Relaxed structures: Ba3S2Se

The amount of La in Ba3S2Se was varied, by putting it in place of one Ba atom (next to 3 S and 3 Se) in cells of 24 and 12 atoms. In each cell the atoms and the lattice relaxed.

Ba3S2Se (P-6m2), relaxed in r2SCAN (VASP):
{"group": "P-6m2", "cell": {"a": 4.512, "c": 11.636}, "sites": [["Ba", "1b", 0, 0, 0.5], ["Ba", "2h", "1/3", "2/3", 0.1749], ["S", "2i", "2/3", "1/3", 0.3352], ["Se", "1a", 0, 0, 0]]}

Ba3S2Se (P-6m2), relaxed in LDA (GPAW):
{"group": "P-6m2", "cell": {"a": 4.417, "c": 11.386}, "sites": [["Ba", "1b", 0, 0, 0.5], ["Ba", "2h", "1/3", "2/3", 0.1754], ["S", "2i", "2/3", "1/3", 0.3357], ["Se", "1a", 0, 0, 0]]}

Ba3S2Se (P-6m2), relaxed in PBEsol+D3(BJ) (SIESTA):
{"group": "P-6m2", "cell": {"a": 4.396, "c": 11.369}, "sites": [["Ba", "1b", 0, 0, 0.5], ["Ba", "2h", "1/3", "2/3", 0.176], ["S", "2i", "2/3", "1/3", 0.3366], ["Se", "1a", 0, 0, 0]]}

La substituting for Ba (next to 3 S and 3 Se) in Ba3S2Se (P-6m2), 8.33% La, relaxed in r2SCAN (VASP):
{"group": "P3m1", "cell": {"a": 8.972, "c": 11.498}, "sites": [["Ba", "1a", 0, 0, 0.8197], ["Ba", "1b", "1/3", "2/3", 0.4969], ["Ba", "3d", 0.0014, 0.5007, 0.826], ["Ba", "3d", 0.3338, 0.1669, 0.5002], ["Ba", "3d", 0.5005, 0.001, 0.1762], ["La", "1a", 0, 0, 0.1768], ["S", "1c", "2/3", "1/3", 0.3362], ["S", "1c", "2/3", "1/3", 0.6701], ["S", "3d", 0.1566, 0.3132, 0.3251], ["S", "3d", 0.1691, 0.3383, 0.6632], ["Se", "1b", "1/3", "2/3", 0.0012], ["Se", "3d", 0.3161, 0.1581, 0.0091]]}

La substituting for Ba (next to 3 S and 3 Se) in Ba3S2Se (P-6m2), 8.33% La, relaxed in PBEsol (VASP):
{"group": "P3m1", "cell": {"a": 8.841, "c": 11.33}, "sites": [["Ba", "1a", 0, 0, 0.8191], ["Ba", "1b", "1/3", "2/3", 0.4963], ["Ba", "3d", 0.0011, 0.5005, 0.8257], ["Ba", "3d", 0.3337, 0.1669, 0.5003], ["Ba", "3d", 0.5005, 0.001, 0.1766], ["La", "1a", 0, 0, 0.1772], ["S", "1c", "2/3", "1/3", 0.3367], ["S", "1c", "2/3", "1/3", 0.6692], ["S", "3d", 0.1568, 0.3135, 0.3258], ["S", "3d", 0.1693, 0.3387, 0.6627], ["Se", "1b", "1/3", "2/3", 0.0013], ["Se", "3d", 0.3158, 0.1579, 0.0089]]}

La substituting for Ba (next to 3 S and 3 Se) in Ba3S2Se (P-6m2), 8.33% La, relaxed in LDA (GPAW):
{"group": "P3m1", "cell": {"a": 8.78, "c": 11.25}, "sites": [["Ba", "1a", 0, 0, 0.8186], ["Ba", "1b", "1/3", "2/3", 0.4953], ["Ba", "3d", 0.0008, 0.5004, 0.826], ["Ba", "3d", 0.3337, 0.1669, 0.5006], ["Ba", "3d", 0.5005, 0.0011, 0.1767], ["La", "1a", 0, 0, 0.1771], ["S", "1c", "2/3", "1/3", 0.3368], ["S", "1c", "2/3", "1/3", 0.669], ["S", "3d", 0.1567, 0.3134, 0.3258], ["S", "3d", 0.1694, 0.3389, 0.6626], ["Se", "1b", "1/3", "2/3", 0.0016], ["Se", "3d", 0.3157, 0.1578, 0.0088]]}

La substituting for Ba (next to 3 S and 3 Se) in Ba3S2Se (P-6m2), 8.33% La, relaxed in PBEsol+D3(BJ) (SIESTA):
{"group": "P3m1", "cell": {"a": 8.735, "c": 11.236}, "sites": [["Ba", "1a", 0, 0, 0.8183], ["Ba", "1b", "1/3", "2/3", 0.4939], ["Ba", "3d", 0.0011, 0.5006, 0.8254], ["Ba", "3d", 0.3336, 0.1668, 0.5005], ["Ba", "3d", 0.5004, 0.0008, 0.1777], ["La", "1a", 0, 0, 0.1768], ["S", "1c", "2/3", "1/3", 0.3378], ["S", "1c", "2/3", "1/3", 0.6679], ["S", "3d", 0.1574, 0.3149, 0.3278], ["S", "3d", 0.1695, 0.3391, 0.662], ["Se", "1b", "1/3", "2/3", 0.0017], ["Se", "3d", 0.3186, 0.1593, 0.0079]]}

La substituting for Ba (next to 3 S and 3 Se) in Ba3S2Se (P-6m2), 16.7% La, spin-polarized, relaxed in r2SCAN (VASP):
12
Lattice="4.4487 0 0 -2.2244 3.8527 0 0 0 22.915" pbc="T T T"
Se 0 0 0.281
La 0 2.568 2.099
S 2.224 1.284 3.555
Ba 0 0 5.574
S 2.224 1.284 7.476
Ba 0 2.568 9.337
Se 0 0 11.415
Ba 0 2.568 13.439
S 2.224 1.284 15.358
Ba 0 0 17.247
S 2.224 1.284 19.224
Ba 0 2.568 21.028

La substituting for Ba (next to 3 S and 3 Se) in Ba3S2Se (P-6m2), 16.7% La, spin-polarized, relaxed in PBEsol (VASP):
12
Lattice="4.382 0 0 -2.191 3.7949 0 0 0 22.5909" pbc="T T T"
Se 0 0 0.279
La 0 2.53 2.068
S 2.191 1.265 3.521
Ba 0 0 5.494
S 2.191 1.265 7.359
Ba 0 2.53 9.199
Se 0 0 11.251
Ba 0 2.53 13.254
S 2.191 1.265 15.146
Ba 0 0 17.005
S 2.191 1.265 18.948
Ba 0 2.53 20.726

La substituting for Ba (next to 3 S and 3 Se) in Ba3S2Se (P-6m2), 16.7% La, spin-polarized, relaxed in LDA (GPAW):
12
Lattice="4.3512 0 0 -2.1756 3.7682 0 0 0 22.4369" pbc="T T T"
Se 0 0 0.284
La 0 2.512 2.039
S 2.176 1.256 3.497
Ba 0 0 5.46
S 2.176 1.256 7.305
Ba 0 2.512 9.141
Se 0 0 11.173
Ba 0 2.512 13.168
S 2.176 1.256 15.043
Ba 0 0 16.892
S 2.176 1.256 18.82
Ba 0 2.512 20.58

La substituting for Ba (next to 3 S and 3 Se) in Ba3S2Se (P-6m2), 16.7% La, spin-polarized, relaxed in PBEsol+D3(BJ) (SIESTA):
12
Lattice="4.3316 0 0 -2.1658 3.7513 0 0 0 22.4445" pbc="T T T"
Se 0 0 0.251
La 0 2.501 2.058
S 2.166 1.25 3.536
Ba 0 0 5.453
S 2.166 1.25 7.311
Ba 0 2.501 9.135
Se 0 0 11.181
Ba 0 2.501 13.175
S 2.166 1.25 15.056
Ba 0 0 16.896
S 2.166 1.25 18.804
Ba 0 2.501 20.589
